Relaxed crystal structures

NaCu3Pd4O12 (Im-3), relaxed in r2SCAN:
{"group": "Im-3", "cell": {"a": 7.426}, "sites": [["Na", "2a", 0, 0, 0], ["Cu", "6b", 0, 0.5, 0.5], ["Pd", "8c", 0.25, 0.25, 0.25], ["O", "24g", 0, 0.1707, 0.3185]]}

NaCu3Pt4O12 (Im-3), relaxed in r2SCAN:
{"group": "Im-3", "cell": {"a": 7.459}, "sites": [["Na", "2a", 0, 0, 0], ["Cu", "6b", 0, 0.5, 0.5], ["Pt", "8c", 0.25, 0.25, 0.25], ["O", "24g", 0, 0.1722, 0.315]]}

CeCu3Al4O12 (Im-3), relaxed in r2SCAN:
{"group": "Im-3", "cell": {"a": 7.151}, "sites": [["Ce", "2a", 0, 0, 0], ["Cu", "6b", 0, 0.5, 0.5], ["Al", "8c", 0.25, 0.25, 0.25], ["O", "24g", 0, 0.1762, 0.302]]}

NaAg3Ti4O12 (Im-3), relaxed in r2SCAN:
{"group": "Im-3", "cell": {"a": 7.547}, "sites": [["Na", "2a", 0, 0, 0], ["Ag", "6b", 0, 0.5, 0.5], ["Ti", "8c", 0.25, 0.25, 0.25], ["O", "24g", 0, 0.1906, 0.2963]]}

AgCu3Ti4O12 (Im-3), relaxed in r2SCAN:
{"group": "Im-3", "cell": {"a": 7.378}, "sites": [["Ag", "2a", 0, 0, 0], ["Cu", "6b", 0, 0.5, 0.5], ["Ti", "8c", 0.25, 0.25, 0.25], ["O", "24g", 0, 0.179, 0.3122]]}

CaAg3Ti4O12 (Im-3), relaxed in r2SCAN:
{"group": "Im-3", "cell": {"a": 7.58}, "sites": [["Ca", "2a", 0, 0, 0], ["Ag", "6b", 0, 0.5, 0.5], ["Ti", "8c", 0.25, 0.25, 0.25], ["O", "24g", 0, 0.1917, 0.2886]]}

LiCu3Ti4O12 (Im-3), relaxed in r2SCAN:
{"group": "Im-3", "cell": {"a": 7.341}, "sites": [["Li", "2a", 0, 0, 0], ["Cu", "6b", 0, 0.5, 0.5], ["Ti", "8c", 0.25, 0.25, 0.25], ["O", "24g", 0, 0.1766, 0.309]]}

NaCu3Ti4O12 (Cmmm), relaxed in r2SCAN:
{"group": "Cmmm", "cell": {"a": 7.125, "b": 9.755, "c": 6.037}, "sites": [["Cu", "2a", 0, 0, 0], ["Cu", "2d", 0, 0, 0.5], ["Cu", "2b", 0.5, 0, 0], ["Na", "2c", 0.5, 0, 0.5], ["Ti", "8m", 0.25, 0.25, 0.2516], ["O", "8p", 0.1815, 0.1286, 0], ["O", "8q", 0.1836, 0.1342, 0.5], ["O", "8n", 0, 0.3383, 0.2272]]}
